Relaxed surfaces of Hf6PtSn2 (P-62m)

Miller indices refer to the conventional cell with roughly a = 8.0 Å, c = 3.5 Å. A slab's termination, or an adsorbate's site, needn't be the most stable one. Unless it was free, the lattice is the bulk crystal's, which may come from another functional.

A (10-11) slab (36 Hf, 6 Pt and 12 Sn atoms), relaxed in r2SCAN with the first 20 atoms held:
54
Lattice="8.6723 0 0 1.4266 14.1014 0 0 0 24.3913" pbc="T T F"
Hf 1.215 2.899 10.63
Hf 6.265 9.95 10.63
Hf 4.294 3.979 10.95
Hf 9.344 11.03 10.95
Hf 6.265 6.538 11.429
Hf 2.642 13.588 11.429
Sn 7.189 3.694 11.674
Sn 3.567 10.745 11.674
Pt 2.853 1.466 12.196
Hf 0.672 5.712 12.196
Pt 7.903 8.517 12.196
Hf 5.721 12.763 12.196
Sn 3.567 6.289 12.717
Sn 8.616 13.339 12.717
Hf 5.416 1.646 12.962
Hf 1.793 8.696 12.962
Hf 8.643 1.758 13.441
Hf 5.02 8.808 13.441
Hf 2.642 3.632 13.761
Hf 7.691 10.683 13.761
Hf 4.893 9.225 7.862
Hf 2.889 3.057 8.182
Hf 7.876 10.187 8.162
Sn 2.079 10.035 8.261
Sn 5.791 2.909 8.363
Hf 4.886 5.74 8.525
Hf 1.307 12.887 8.516
Pt 6.617 7.661 8.916
Pt 1.557 0.73 9.045
Hf 7.827 4.981 9.192
Hf 4.3 11.994 9.232
Sn 2.037 5.566 9.338
Sn 7.163 12.712 9.32
Hf 4.1 0.954 9.9
Hf 9.096 7.986 9.893
Hf 7.25 1.042 10.335
Hf 3.578 8.105 10.292
Hf 5.693 4.757 14.098
Hf 2.077 11.749 14.081
Hf 2.542 0.152 14.495
Hf 7.652 7.249 14.501
Sn 5.009 11.545 15.049
Sn 8.575 4.535 15.089
Hf 2.158 6.44 15.165
Hf 7.165 13.55 15.184
Pt 4.248 2.021 15.446
Pt 9.302 9.196 15.353
Hf 6.822 2.299 15.851
Hf 3.188 9.366 15.9
Sn 10.037 14.031 16.046
Sn 5.06 7.07 16.11
Hf 1.467 2.401 16.212
Hf 6.645 9.48 16.229
Hf 4.021 4.328 16.532

A (10-11) slab (36 Hf, 6 Pt and 12 Sn atoms), relaxed in r2SCAN with the first 29 atoms held:
54
Lattice="8.6723 0 0 1.4266 14.1014 0 0 0 24.3913" pbc="T T F"
Hf 4.893 9.225 6.612
Hf 2.889 3.057 6.932
Hf 7.876 10.187 6.912
Sn 2.079 10.035 7.011
Sn 5.791 2.909 7.113
Hf 4.886 5.74 7.275
Hf 1.307 12.887 7.266
Pt 6.617 7.661 7.666
Pt 1.557 0.73 7.795
Hf 7.827 4.981 7.942
Hf 4.3 11.994 7.982
Sn 2.037 5.566 8.088
Sn 7.163 12.712 8.07
Hf 9.096 7.986 8.643
Hf 4.1 0.954 8.65
Hf 3.578 8.105 9.042
Hf 7.25 1.042 9.085
Hf 1.215 2.899 9.38
Hf 6.265 9.95 9.38
Hf 4.294 3.979 9.7
Hf 9.344 11.03 9.7
Hf 6.265 6.538 10.179
Hf 2.642 13.588 10.179
Sn 7.189 3.694 10.424
Sn 3.567 10.745 10.424
Pt 2.853 1.466 10.946
Hf 0.672 5.712 10.946
Pt 7.903 8.517 10.946
Hf 5.721 12.763 10.946
Sn 3.588 6.319 11.376
Sn 8.64 13.355 11.458
Hf 5.426 1.652 11.742
Hf 1.805 8.722 11.818
Hf 8.65 1.867 12.285
Hf 5.008 8.852 12.336
Hf 7.624 10.709 12.43
Hf 2.66 3.669 12.51
Hf 5.7 4.795 12.855
Hf 2.065 11.757 12.86
Hf 2.539 0.183 13.252
Hf 7.663 7.293 13.269
Sn 4.982 11.592 13.844
Sn 8.585 4.595 13.875
Hf 2.222 6.451 13.888
Hf 7.179 13.551 13.928
Pt 9.263 9.293 14.114
Pt 4.247 2.046 14.19
Hf 6.81 2.339 14.63
Hf 3.158 9.379 14.702
Sn 10.038 14.068 14.817
Sn 5.086 7.093 14.924
Hf 1.468 2.442 14.971
Hf 6.64 9.536 14.981
Hf 4.042 4.354 15.285

A (10-11) slab (36 Hf, 6 Pt and 12 Sn atoms), relaxed in r2SCAN with the first 29 atoms held:
54
Lattice="8.6723 0 0 1.4266 14.1014 0 0 0 24.3913" pbc="T T F"
Hf 4.021 4.328 6.61
Hf 1.467 2.401 6.929
Hf 6.645 9.48 6.913
Sn 5.06 7.07 7.031
Sn 10.037 14.031 7.095
Hf 3.188 9.366 7.241
Hf 6.822 2.299 7.291
Pt 4.248 2.021 7.695
Pt 9.302 9.196 7.788
Hf 2.158 6.44 7.976
Hf 7.165 13.55 7.957
Sn 8.575 4.535 8.053
Sn 5.009 11.545 8.092
Hf 2.542 0.152 8.646
Hf 7.652 7.249 8.64
Hf 5.693 4.757 9.043
Hf 2.077 11.749 9.06
Hf 2.642 3.632 9.38
Hf 7.691 10.683 9.38
Hf 8.643 1.758 9.7
Hf 5.02 8.808 9.7
Hf 5.416 1.646 10.179
Hf 1.793 8.696 10.179
Sn 3.567 6.289 10.424
Sn 8.616 13.339 10.424
Pt 2.853 1.466 10.946
Hf 0.672 5.712 10.946
Pt 7.903 8.517 10.946
Hf 5.721 12.763 10.946
Sn 7.155 3.697 11.429
Sn 3.534 10.743 11.398
Hf 6.241 6.554 11.761
Hf 2.632 13.586 11.801
Hf 4.213 4.028 12.292
Hf 9.304 11.075 12.333
Hf 1.221 2.954 12.438
Hf 6.225 9.958 12.506
Hf 7.239 1.061 12.825
Hf 3.551 8.122 12.855
Hf 4.064 0.968 13.255
Hf 9.071 8.006 13.262
Sn 1.999 5.61 13.849
Hf 7.807 4.951 13.934
Hf 4.263 11.96 13.893
Sn 7.123 12.741 13.856
Pt 1.506 0.801 14.103
Pt 6.598 7.707 14.235
Hf 4.88 5.778 14.648
Hf 9.969 12.926 14.671
Sn 5.75 2.922 14.805
Sn 2.044 10.051 14.943
Hf 2.838 3.085 14.96
Hf 7.834 10.209 15.002
Hf 4.844 9.229 15.295

A (10-11) slab with F added as an adsorbate (1 F, 36 Hf, 6 Pt and 12 Sn atoms), relaxed in r2SCAN with the first 29 atoms held:
55
Lattice="8.6723 0 0 1.4266 14.1014 0 0 0 24.3913" pbc="T T F"
Hf 4.021 4.328 6.61
Hf 1.467 2.401 6.929
Hf 6.645 9.48 6.913
Sn 5.06 7.07 7.031
Sn 10.037 14.031 7.095
Hf 3.188 9.366 7.241
Hf 6.822 2.299 7.291
Pt 4.248 2.021 7.695
Pt 9.302 9.196 7.788
Hf 2.158 6.44 7.976
Hf 7.165 13.55 7.957
Sn 8.575 4.535 8.053
Sn 5.009 11.545 8.092
Hf 2.542 0.152 8.646
Hf 7.652 7.249 8.64
Hf 5.693 4.757 9.043
Hf 2.077 11.749 9.06
Hf 2.642 3.632 9.38
Hf 7.691 10.683 9.38
Hf 8.643 1.758 9.7
Hf 5.02 8.808 9.7
Hf 5.416 1.646 10.179
Hf 1.793 8.696 10.179
Sn 3.567 6.289 10.424
Sn 8.616 13.339 10.424
Pt 2.853 1.466 10.946
Hf 0.672 5.712 10.946
Pt 7.903 8.517 10.946
Hf 5.721 12.763 10.946
Sn 7.15 3.696 11.435
Sn 3.551 10.727 11.405
Hf 6.236 6.555 11.746
Hf 2.632 13.575 11.783
Hf 4.201 4.037 12.295
Hf 9.32 11.08 12.329
Hf 1.219 2.951 12.43
Hf 6.252 9.976 12.549
Hf 7.247 1.068 12.839
Hf 3.549 8.088 12.831
Hf 4.068 0.975 13.253
Hf 9.034 8.012 13.279
Sn 1.98 5.605 13.842
Sn 7.145 12.748 13.834
Hf 7.784 4.968 13.938
Hf 4.268 11.997 13.875
Pt 1.491 0.792 14.091
Pt 6.543 7.691 14.185
Hf 4.844 5.803 14.673
Hf 1.314 12.892 14.683
Sn 5.732 2.94 14.805
Sn 2.097 9.984 14.911
Hf 2.819 3.078 14.96
Hf 7.901 10.279 15.103
Hf 4.945 9.359 15.378
F 6.427 10.103 16.633

A (10-11) slab with F added as an adsorbate (1 F, 36 Hf, 6 Pt and 12 Sn atoms), relaxed in r2SCAN with the first 29 atoms held:
55
Lattice="8.6723 0 0 1.4266 14.1014 0 0 0 24.3913" pbc="T T F"
Hf 4.893 9.225 6.612
Hf 2.889 3.057 6.932
Hf 7.876 10.187 6.912
Sn 2.079 10.035 7.011
Sn 5.791 2.909 7.113
Hf 4.886 5.74 7.275
Hf 1.307 12.887 7.266
Pt 6.617 7.661 7.666
Pt 1.557 0.73 7.795
Hf 7.827 4.981 7.942
Hf 4.3 11.994 7.982
Sn 2.037 5.566 8.088
Sn 7.163 12.712 8.07
Hf 9.096 7.986 8.643
Hf 4.1 0.954 8.65
Hf 3.578 8.105 9.042
Hf 7.25 1.042 9.085
Hf 1.215 2.899 9.38
Hf 6.265 9.95 9.38
Hf 4.294 3.979 9.7
Hf 9.344 11.03 9.7
Hf 6.265 6.538 10.179
Hf 2.642 13.588 10.179
Sn 7.189 3.694 10.424
Sn 3.567 10.745 10.424
Pt 2.853 1.466 10.946
Hf 0.672 5.712 10.946
Pt 7.903 8.517 10.946
Hf 5.721 12.763 10.946
Sn 3.589 6.307 11.382
Sn 8.642 13.354 11.465
Hf 5.429 1.656 11.728
Hf 1.807 8.722 11.812
Hf 8.641 1.869 12.278
Hf 5.006 8.848 12.342
Hf 7.623 10.707 12.435
Hf 2.652 3.663 12.536
Hf 5.716 4.768 12.818
Hf 2.071 11.763 12.872
Hf 2.557 0.226 13.275
Hf 7.656 7.278 13.262
Sn 8.6 4.578 13.819
Hf 2.21 6.469 13.881
Sn 4.98 11.603 13.858
Hf 7.176 13.576 13.933
Pt 9.263 9.282 14.106
Pt 4.293 2.059 14.163
Hf 6.818 2.372 14.659
Hf 3.165 9.365 14.701
Sn 10.042 14.096 14.805
Sn 5.087 7.036 14.928
Hf 6.618 9.507 14.97
Hf 1.437 2.476 15.091
Hf 3.909 4.349 15.368
F 2.447 3.567 16.627
